Relaxed surfaces of NiAu3Ca4 (Cm)

Miller indices refer to the conventional cell with roughly a = 8.0 Å, b = 8.8 Å, c = 5.8 Å, beta = 110.3°. A slab's termination, or an adsorbate's site, needn't be the most stable one. Unless it was free, the lattice is the bulk crystal's, which may come from another functional.

A (110) slab (6 Au, 8 Ca and 2 Ni atoms), relaxed in RPBE with the first 10 atoms held:
16
Lattice="5.9189 0 0 1.4368 5.9811 0 0 0 24.8309" pbc="T T F"
Au 3.656 3.151 6.35
Ca 5.143 5.919 6.462
Ca 0.691 2.386 7.069
Ni 2.188 5.157 7.32
Au 2.212 0.482 9.068
Ca 3.554 3.372 9.355
Ca 6.614 5.818 9.968
Au 6.476 2.681 10.173
Au 2.212 4.137 12.158
Ca 2.24 0.91 12.269
Ca 5.192 3.354 12.951
Ni 5.27 0.138 13.198
Au 0.814 1.44 14.981
Ca 2.147 4.302 15.22
Ca 3.752 0.753 15.697
Au 5.05 3.656 15.982

A (110) slab with CO added as an adsorbate (6 Au, 1 C, 8 Ca, 2 Ni and 1 O atoms), relaxed in RPBE with the first 10 atoms held:
18
Lattice="5.9189 0 0 1.4368 5.9811 0 0 0 24.8309" pbc="T T F"
Au 5.045 3.671 6.361
Ca 3.753 0.767 6.651
Ca 2.14 4.319 7.122
Au 0.81 1.453 7.363
Ni 5.285 0.169 9.186
Ca 5.177 3.357 9.388
Ca 2.24 0.91 10.062
Au 2.212 4.137 10.173
Au 6.476 2.681 12.158
Ca 6.614 5.818 12.363
Ca 3.546 3.378 12.943
Au 2.186 0.477 13.323
Ca 0.692 2.43 15.25
Ni 2.279 5.337 15.313
Au 3.693 3.127 15.895
Ca 3.594 0.017 16.115
C 1.678 5.651 16.901
O 6.905 5.771 17.885

A (110) slab (6 Au, 8 Ca and 2 Ni atoms), relaxed in RPBE with the first 10 atoms held:
16
Lattice="5.9189 0 0 1.4368 5.9811 0 0 0 24.8309" pbc="T T F"
Au 5.045 3.671 6.361
Ca 3.753 0.767 6.651
Ca 2.14 4.319 7.122
Au 0.81 1.453 7.363
Ni 5.285 0.169 9.186
Ca 5.177 3.357 9.388
Ca 2.24 0.91 10.062
Au 2.212 4.137 10.173
Au 6.476 2.681 12.158
Ca 6.614 5.818 12.363
Ca 3.555 3.38 12.983
Au 2.219 0.513 13.272
Ni 2.209 5.17 15.01
Ca 0.685 2.396 15.282
Ca 5.126 5.941 15.895
Au 3.657 3.169 15.993
